Relaxed surfaces of AgInGeS4 (I-4)

Miller indices refer to the conventional cell with roughly a = 5.8 Å, c = 9.9 Å. A slab's termination, or an adsorbate's site, needn't be the most stable one. Unless it was free, the lattice is the bulk crystal's, which may come from another functional.

A (100) slab (4 Ag, 4 Ge, 4 In and 16 S atoms), relaxed in r2SCAN+rVV10:
28
Lattice="5.8402 0 0 0 9.918 0 0 0 25.9626" pbc="T T F"
S 4.384 6.224 6.982
S 0.989 8.857 7.303
Ge 5.537 7.376 8.311
Ag 3.108 5.301 8.85
In 2.337 9.17 9.257
S 1.189 6.457 9.83
S 1.581 1.486 10.054
S 4.321 3.567 10.148
S 4.422 8.35 10.088
Ag 0.004 0.045 11.385
Ge 2.924 2.504 11.518
In 5.839 5.025 11.474
S 1.559 3.66 12.846
S 4.264 1.383 12.874
S 4.497 6.342 13.088
S 1.361 8.619 13.117
Ge 5.837 7.463 14.444
In 2.921 0.066 14.488
Ag 2.916 5.004 14.578
S 4.44 8.526 15.815
S 4.338 3.391 15.875
S 1.339 6.445 15.908
S 1.731 1.498 16.132
In 0.583 4.211 16.706
Ag 5.652 0.342 17.112
Ge 3.223 2.417 17.652
S 1.931 3.898 18.66
S 4.377 1.265 18.98

A (211) slab (5 Ag, 5 Ge, 5 In and 20 S atoms), relaxed in r2SCAN+rVV10 with the first 12 atoms held:
35
Lattice="6.4534 0 0 -1.4747 10.3773 0 0 0 26.6902" pbc="T T F"
S 0.909 8.175 11.544
In 4.979 8.734 11.913
S 0.01 4.242 12.251
Ge 4.395 5.001 12.544
S 6.236 0.57 13
Ag 3.811 1.268 13.176
S 3.97 7.016 13.382
S 3.551 3.621 14.07
In 1.168 4.179 14.439
S 1.178 10.065 14.777
Ge 0.584 0.446 15.07
S 0.951 6.393 15.526
S 2.507 3.52 7.328
S 1.077 9.604 7.884
Ge 0.627 4.089 8.231
S -0.254 5.975 8.183
Ag 0.374 0 8.597
S 6.053 2.312 9.013
In 3.683 2.866 9.38
S 3.825 8.803 9.764
Ge 1.709 9.558 9.912
Ag 1.036 5.94 10.302
S 3.431 5.056 10.579
S 2.773 1.168 10.914
Ag 4.928 7.028 15.703
S 0.49 2.471 16.098
S 4.727 9.453 16.595
In 2.304 9.897 16.995
In 4.976 3.615 17.451
Ge 1.645 6.205 17.605
S 3.871 5.82 17.695
S 4.001 1.585 18.464
Ag 1.989 2.838 18.458
S 1.426 8.179 18.562
S 0.482 4.677 18.824

A (301) slab (6 Ag, 6 Ge, 6 In and 24 S atoms), relaxed in r2SCAN+rVV10 with the first 16 atoms held:
42
Lattice="5.8402 0 0 -2.9201 15.1609 0 0 0 27.0676" pbc="T T F"
S -1.519 13.476 11.479
S 4.274 1.113 11.86
Ag 0 9.732 12.124
S 1.519 3.222 12.226
Ge 2.92 12.165 12.602
S 4.486 5.957 12.931
In 0 14.598 13.079
S 1.401 8.048 13.389
S -1.566 10.845 13.77
Ag 2.92 4.304 14.034
S 1.519 12.955 14.137
Ge 0 6.737 14.512
S 1.566 0.528 14.841
In 2.92 9.17 14.989
S 4.321 2.619 15.299
S 1.354 5.417 15.681
S 4.329 7.027 7.006
S 0.978 9.489 7.787
Ge -0.297 7.834 8.517
Ag 3.12 5.674 8.649
S 1.796 1.518 8.962
S 4.336 3.743 9.568
In 2.368 9.387 9.719
S 1.196 6.646 9.829
S -1.398 8.481 10.447
Ag 0.295 0.395 10.479
Ge 2.875 2.37 10.579
S 1.576 11.383 11.016
In 0.024 4.855 11.127
Ag 3.068 13.907 15.938
S -1.383 7.513 16.07
In 0.509 3.249 16.339
Ge 3.047 1.137 16.438
S 1.8 10.197 16.991
S -1.448 12.101 17.071
S 1.464 14.986 17.596
Ag -0.15 8.9 17.695
S 1.836 2.148 17.993
In 0.702 12.624 17.958
Ge 3.311 10.823 18.659
S -1.367 9.448 19.743
S 1.999 12.085 19.903

A (101) slab (3 Ag, 3 Ge, 3 In and 12 S atoms), relaxed in r2SCAN+rVV10 with the first 7 atoms held:
21
Lattice="5.8402 0 0 -2.9201 5.7549 0 0 0 27.9254" pbc="T T F"
S -1.354 4.717 12.233
Ag 2.92 2.791 12.725
S 4.321 0.782 13.359
Ge 0 4.928 13.983
S 1.354 3.295 14.647
In 0 1.31 15.241
S -1.401 5.163 15.693
S 1.739 1.742 7.09
Ag 0.206 0.271 8.243
S -1.604 3.75 8.327
Ge 2.837 2.087 8.88
S 4.198 0.526 9.795
In -0.013 4.212 10.116
S 1.508 2.38 10.702
S 4.686 1.522 17.514
Ag 0.041 5.423 17.702
S 1.483 3.365 18.261
Ge 0.336 1.673 19.205
In 3.671 3.574 19.247
S 1.666 0.059 19.871
S -0.949 2.227 20.887
